Relaxed surfaces of CuBe2 (Fd-3m)

Miller indices refer to the conventional cell with roughly a = 6.0 Å. A slab's termination, or an adsorbate's site, needn't be the most stable one. Unless it was free, the lattice is the bulk crystal's, which may come from another functional.

A (110) slab (20 Be and 10 Cu atoms), relaxed in r2SCAN with the first 16 atoms held:
30
Lattice="4.216 0 0 0 5.9623 0 0 0 23.626" pbc="T T F"
Be 0 2.981 5.949
Be 2.108 2.981 5.949
Cu 1.054 0.817 6.03
Cu 3.162 5.146 6.03
Be 3.162 1.4 6.774
Be 1.054 4.562 6.774
Be 0 0 7.964
Be 2.108 0 7.964
Cu 1.054 2.287 7.993
Cu 3.162 3.675 7.993
Be 3.162 1.491 8.982
Be 1.054 4.472 8.982
Cu 1.054 0.745 10.036
Be 0 2.981 10.036
Be 2.108 2.981 10.036
Cu 3.162 5.217 10.036
Be 3.162 1.496 11.093
Be 1.054 4.467 11.093
Cu 1.054 2.247 12.133
Cu 3.162 3.716 12.133
Be 0 0 12.17
Be 2.108 0 12.17
Be 3.162 1.552 13.179
Be 1.054 4.411 13.179
Cu 1.054 0.85 14.224
Cu 3.162 5.112 14.224
Be 0 2.981 14.362
Be 2.108 2.981 14.362
Be 3.162 1.076 15.193
Be 1.054 4.886 15.193

A (110) slab (20 Be and 10 Cu atoms), relaxed in r2SCAN with the first 14 atoms held:
30
Lattice="4.216 0 0 0 5.9623 0 0 0 23.626" pbc="T T F"
Be 3.162 1.082 5.934
Be 1.054 4.88 5.934
Be 0 2.981 6.77
Be 2.108 2.981 6.77
Cu 1.054 0.844 6.903
Cu 3.162 5.118 6.903
Be 3.162 1.544 7.95
Be 1.054 4.419 7.95
Be 0 0 8.982
Be 2.108 0 8.982
Cu 1.054 2.236 8.982
Cu 3.162 3.726 8.982
Be 3.162 1.491 10.036
Be 1.054 4.472 10.036
Cu 1.054 0.745 11.084
Be 0 2.981 11.064
Be 2.108 2.981 11.064
Cu 3.162 5.218 11.084
Be 3.162 1.518 12.172
Be 1.054 4.444 12.172
Cu 1.054 2.284 13.129
Cu 3.162 3.678 13.129
Be 0 0 13.157
Be 2.108 0 13.157
Be 3.162 1.393 14.363
Be 1.054 4.57 14.363
Cu 1.054 0.817 15.097
Cu 3.162 5.145 15.097
Be 0 2.981 15.171
Be 2.108 2.981 15.171

A (110) slab with OH added as an adsorbate (40 Be, 20 Cu, 1 H and 1 O atoms), relaxed in r2SCAN with the first 32 atoms held:
62
Lattice="4.216 5.9623 0 -4.216 5.9623 0 0 0 23.626" pbc="T T F"
Be -2.108 2.981 5.949
Be 0 2.981 5.949
Be 2.108 2.981 5.949
Be 0 8.943 5.949
Cu -1.054 5.146 6.03
Cu 3.162 5.146 6.03
Cu -3.162 6.779 6.03
Cu 1.054 6.779 6.03
Be -3.162 4.562 6.774
Be 1.054 4.562 6.774
Be -1.054 7.362 6.774
Be 3.162 7.362 6.774
Be 0 0 7.964
Cu 1.054 2.287 7.993
Cu -1.054 3.675 7.993
Be -2.108 5.962 7.964
Be 0 5.962 7.964
Be 2.108 5.962 7.964
Cu 1.054 8.25 7.993
Cu -1.054 9.637 7.993
Be -1.054 1.491 8.982
Be -3.162 4.472 8.982
Be 1.054 4.472 8.982
Be -1.054 7.453 8.982
Be -2.108 2.981 10.036
Be 0 2.981 10.036
Be 2.108 2.981 10.036
Cu -1.054 5.217 10.036
Cu 3.162 5.217 10.036
Cu -3.162 6.708 10.036
Cu 1.054 6.708 10.036
Be 0 8.943 10.036
Be -1.053 1.529 11.131
Be 1.051 4.474 11.069
Be -1.054 7.453 11.07
Be 1.056 10.394 11.134
Cu 1.046 2.271 12.08
Be -2.093 5.952 12.125
Be 2.094 5.973 12.123
Cu -1.049 9.651 12.076
Be 0.001 11.922 12.125
Cu -1.062 3.716 12.169
Be 0.001 5.964 12.156
Cu 1.068 8.209 12.167
Be 1.031 4.407 13.141
Be -1.033 7.519 13.139
Be -3.166 4.515 13.323
Be 3.176 7.412 13.315
Cu 3.08 5.1 14.043
Cu -3.074 6.818 14.055
Cu 1.073 6.793 14.239
Cu -1.071 5.129 14.251
Be -2.106 8.942 14.329
Be -0.007 8.958 14.338
Be 0.01 2.968 14.352
Be 2.11 8.939 14.421
Be -0.977 7.102 15.147
Be 1.015 4.829 15.155
Be -3.46 5.088 15.401
Be 3.384 6.808 15.397
O 0.009 0.031 16.548
H -3.629 6.536 17.093

A (110) slab with OH added as an adsorbate (40 Be, 20 Cu, 1 H and 1 O atoms), relaxed in r2SCAN with the first 28 atoms held:
62
Lattice="4.216 5.9623 0 -4.216 5.9623 0 0 0 23.626" pbc="T T F"
Be -3.162 4.88 5.934
Be 1.054 4.88 5.934
Be -1.054 7.044 5.934
Be 3.162 7.044 5.934
Be -2.108 2.981 6.77
Be 0 2.981 6.77
Be 2.108 2.981 6.77
Be 0 8.943 6.77
Cu -1.054 5.118 6.903
Cu 3.162 5.118 6.903
Cu -3.162 6.806 6.903
Cu 1.054 6.806 6.903
Be -1.054 1.544 7.95
Be 1.054 4.419 7.95
Be -1.054 7.506 7.95
Be 1.054 10.381 7.95
Be 0 0 8.982
Cu 1.054 2.236 8.982
Cu -1.054 3.726 8.982
Be -2.108 5.962 8.982
Be 0 5.962 8.982
Be 2.108 5.962 8.982
Cu 1.054 8.198 8.982
Cu -1.054 9.689 8.982
Be -1.054 1.491 10.036
Be -3.162 4.472 10.036
Be 1.054 4.472 10.036
Be -1.054 7.453 10.036
Be 0.005 2.978 11.071
Be 2.103 2.978 11.071
Cu -1.053 5.225 11.074
Cu 3.161 5.225 11.074
Cu -3.162 6.722 11.115
Cu 1.054 6.714 11.079
Be -0.001 8.938 11.061
Be 2.109 8.938 11.061
Be 1.054 4.452 12.149
Be -1.056 1.516 12.168
Be -1.052 7.478 12.168
Be 1.054 10.405 12.155
Cu -1.047 3.673 13.128
Be -2.1 5.946 13.147
Be 0.005 5.965 13.149
Be 2.103 5.965 13.149
Cu 1.054 8.242 13.149
Cu -1.061 9.636 13.128
Be -0.008 11.908 13.147
Cu 1.054 2.295 13.255
Be -3.162 4.495 14.317
Be 1.054 4.514 14.282
Be -1.088 7.368 14.355
Be 3.195 7.368 14.355
Cu -1.04 5.125 15.091
Cu 3.148 5.125 15.091
Cu -3.162 6.603 15.064
Cu 1.054 6.732 15.104
Be -0.002 8.929 15.183
Be 2.11 8.93 15.183
Be -0.011 2.929 15.503
Be -2.096 8.892 15.503
O 1.054 2.813 16.697
H 1.053 3.54 17.326

A (110) slab with OH added as an adsorbate (40 Be, 20 Cu, 1 H and 1 O atoms), relaxed in r2SCAN with the first 32 atoms held:
62
Lattice="4.216 5.9623 0 -4.216 5.9623 0 0 0 23.626" pbc="T T F"
Be -2.108 2.981 5.949
Be 0 2.981 5.949
Be 2.108 2.981 5.949
Be 0 8.943 5.949
Cu -1.054 5.146 6.03
Cu 3.162 5.146 6.03
Cu -3.162 6.779 6.03
Cu 1.054 6.779 6.03
Be -3.162 4.562 6.774
Be 1.054 4.562 6.774
Be -1.054 7.362 6.774
Be 3.162 7.362 6.774
Be 0 0 7.964
Cu 1.054 2.287 7.993
Cu -1.054 3.675 7.993
Be -2.108 5.962 7.964
Be 0 5.962 7.964
Be 2.108 5.962 7.964
Cu 1.054 8.25 7.993
Cu -1.054 9.637 7.993
Be -1.054 1.491 8.982
Be -3.162 4.472 8.982
Be 1.054 4.472 8.982
Be -1.054 7.453 8.982
Be -2.108 2.981 10.036
Be 0 2.981 10.036
Be 2.108 2.981 10.036
Cu -1.054 5.217 10.036
Cu 3.162 5.217 10.036
Cu -3.162 6.708 10.036
Cu 1.054 6.708 10.036
Be 0 8.943 10.036
Be -1.05 1.498 11.08
Be 1.054 4.466 11.079
Be -1.058 7.46 11.08
Be 1.054 10.4 11.136
Cu 1.054 2.252 12.119
Cu -1.056 3.716 12.121
Be -2.108 5.959 12.145
Be 0.002 5.966 12.142
Be 2.106 5.966 12.142
Cu 1.054 8.21 12.128
Cu -1.052 9.678 12.121
Be 0 11.921 12.145
Be -1.033 1.529 13.164
Be 1.054 4.418 13.167
Be -1.075 7.491 13.164
Be -3.162 4.523 13.346
Cu -1.026 5.144 14.168
Cu 3.134 5.144 14.168
Cu -3.162 6.784 14.187
Cu 1.054 6.812 14.207
Be -0.002 2.979 14.342
Be -2.106 8.941 14.342
Be -0.005 8.934 14.295
Be 2.113 8.934 14.295
Be 1.054 4.872 15.177
Be -1.032 7.078 15.166
Be 3.14 7.078 15.166
Be -3.162 4.893 15.538
O -3.162 4.783 16.99
H 1.054 9.93 17.487

A (110) slab with O2H added as an adsorbate (40 Be, 20 Cu, 1 H and 2 O atoms), relaxed in r2SCAN with the first 32 atoms held:
63
Lattice="4.216 5.9623 0 -4.216 5.9623 0 0 0 23.626" pbc="T T F"
Be -2.108 2.981 5.949
Be 0 2.981 5.949
Be 2.108 2.981 5.949
Be 0 8.943 5.949
Cu -1.054 5.146 6.03
Cu 3.162 5.146 6.03
Cu -3.162 6.779 6.03
Cu 1.054 6.779 6.03
Be -3.162 4.562 6.774
Be 1.054 4.562 6.774
Be -1.054 7.362 6.774
Be 3.162 7.362 6.774
Be 0 0 7.964
Cu 1.054 2.287 7.993
Cu -1.054 3.675 7.993
Be -2.108 5.962 7.964
Be 0 5.962 7.964
Be 2.108 5.962 7.964
Cu 1.054 8.25 7.993
Cu -1.054 9.637 7.993
Be -1.054 1.491 8.982
Be -3.162 4.472 8.982
Be 1.054 4.472 8.982
Be -1.054 7.453 8.982
Be -2.108 2.981 10.036
Be 0 2.981 10.036
Be 2.108 2.981 10.036
Cu -1.054 5.217 10.036
Cu 3.162 5.217 10.036
Cu -3.162 6.708 10.036
Cu 1.054 6.708 10.036
Be 0 8.943 10.036
Be 1.056 4.45 11.111
Be -3.152 4.468 11.079
Be -1.053 7.48 11.127
Be 3.152 7.46 11.078
Cu 1.038 2.243 12.101
Be -2.113 5.974 12.145
Be 4.207 5.962 12.14
Cu 1.053 8.219 12.115
Cu -1.041 9.683 12.092
Cu -1.036 3.728 12.151
Be -0.001 5.956 12.201
Be 2.105 5.957 12.163
Be -1.057 1.558 13.161
Be 1.143 4.363 13.238
Be -3.136 4.455 13.162
Be -1.143 7.499 13.278
Cu -3.221 6.771 14.146
Cu 3.142 5.117 14.189
Cu -1.085 5.163 14.24
Cu 1.068 6.833 14.181
Be 0.016 8.97 14.198
Be -2.112 2.996 14.34
Be -0.002 2.979 14.365
Be -2.066 8.903 14.854
Be -3.228 4.86 15.168
Be 0.971 4.96 15.214
Be 3.153 7.048 15.171
Be -0.917 7.078 15.39
O -1.496 8.243 16.26
H -3.157 7.408 16.728
O -2.479 7.816 17.307

A (110) slab with O2H added as an adsorbate (40 Be, 20 Cu, 1 H and 2 O atoms), relaxed in r2SCAN with the first 32 atoms held:
63
Lattice="4.216 5.9623 0 -4.216 5.9623 0 0 0 23.626" pbc="T T F"
Be -2.108 2.981 5.949
Be 0 2.981 5.949
Be 2.108 2.981 5.949
Be 0 8.943 5.949
Cu -1.054 5.146 6.03
Cu 3.162 5.146 6.03
Cu -3.162 6.779 6.03
Cu 1.054 6.779 6.03
Be -3.162 4.562 6.774
Be 1.054 4.562 6.774
Be -1.054 7.362 6.774
Be 3.162 7.362 6.774
Be 0 0 7.964
Cu 1.054 2.287 7.993
Cu -1.054 3.675 7.993
Be -2.108 5.962 7.964
Be 0 5.962 7.964
Be 2.108 5.962 7.964
Cu 1.054 8.25 7.993
Cu -1.054 9.637 7.993
Be -1.054 1.491 8.982
Be -3.162 4.472 8.982
Be 1.054 4.472 8.982
Be -1.054 7.453 8.982
Be -2.108 2.981 10.036
Be 0 2.981 10.036
Be 2.108 2.981 10.036
Cu -1.054 5.217 10.036
Cu 3.162 5.217 10.036
Cu -3.162 6.708 10.036
Cu 1.054 6.708 10.036
Be 0 8.943 10.036
Be -3.151 4.47 11.074
Be 1.052 4.451 11.103
Be -1.055 7.489 11.145
Be 3.156 7.458 11.073
Cu 1.04 2.243 12.109
Cu -1.04 3.722 12.136
Be -2.116 5.976 12.148
Be 2.106 5.957 12.148
Be 4.207 5.959 12.138
Cu 1.047 8.22 12.11
Cu -1.044 9.682 12.093
Be -0.004 5.956 12.199
Be -1.061 1.553 13.151
Be -3.14 4.447 13.154
Be 1.141 4.369 13.219
Be -1.149 7.468 13.35
Cu 1.098 6.826 14.15
Cu 3.138 5.116 14.181
Cu -1.101 5.151 14.215
Cu -3.223 6.771 14.157
Be -0.003 8.972 14.21
Be -0.022 2.994 14.325
Be 2.091 8.955 14.331
Be -2.103 8.936 14.77
Be -3.256 4.846 15.158
Be 0.951 4.972 15.185
Be 3.159 7.054 15.162
Be -0.749 7.005 15.473
O -2.11 8.637 16.492
H 1.289 2.176 16.674
O -1.071 7.618 16.838

A (110) slab (40 Be and 20 Cu atoms), relaxed in r2SCAN with the first 32 atoms held:
60
Lattice="4.216 5.9623 0 -4.216 5.9623 0 0 0 23.626" pbc="T T F"
Be -2.108 2.981 5.949
Be 0 2.981 5.949
Be 2.108 2.981 5.949
Be 0 8.943 5.949
Cu -1.054 5.146 6.03
Cu 3.162 5.146 6.03
Cu -3.162 6.779 6.03
Cu 1.054 6.779 6.03
Be -3.162 4.562 6.774
Be 1.054 4.562 6.774
Be -1.054 7.362 6.774
Be 3.162 7.362 6.774
Be 0 0 7.964
Cu 1.054 2.287 7.993
Cu -1.054 3.675 7.993
Be -2.108 5.962 7.964
Be 0 5.962 7.964
Be 2.108 5.962 7.964
Cu 1.054 8.25 7.993
Cu -1.054 9.637 7.993
Be -1.054 1.491 8.982
Be -3.162 4.472 8.982
Be 1.054 4.472 8.982
Be -1.054 7.453 8.982
Be -2.108 2.981 10.036
Be 0 2.981 10.036
Be 2.108 2.981 10.036
Cu -1.054 5.217 10.036
Cu 3.162 5.217 10.036
Cu -3.162 6.708 10.036
Cu 1.054 6.708 10.036
Be 0 8.943 10.036
Be -1.054 1.497 11.091
Be 1.054 4.464 11.091
Be -1.054 7.46 11.091
Be 1.055 10.427 11.09
Cu 1.054 2.246 12.136
Cu -1.054 3.717 12.133
Cu 1.054 8.206 12.133
Cu -1.053 9.677 12.135
Be 0 -0.001 12.164
Be -2.108 5.962 12.165
Be 0 5.962 12.165
Be 2.108 5.961 12.165
Be -1.054 1.549 13.181
Be 1.054 4.411 13.181
Be -1.054 7.512 13.181
Be 1.055 10.373 13.18
Cu -1.054 5.116 14.221
Cu 3.162 5.114 14.223
Cu -3.162 6.807 14.224
Cu 1.054 6.805 14.22
Be 0 2.98 14.373
Be -2.108 8.941 14.376
Be 0 8.941 14.373
Be 2.108 8.941 14.37
Be -3.162 4.873 15.19
Be 1.054 4.874 15.189
Be -1.054 7.047 15.19
Be 3.162 7.048 15.189
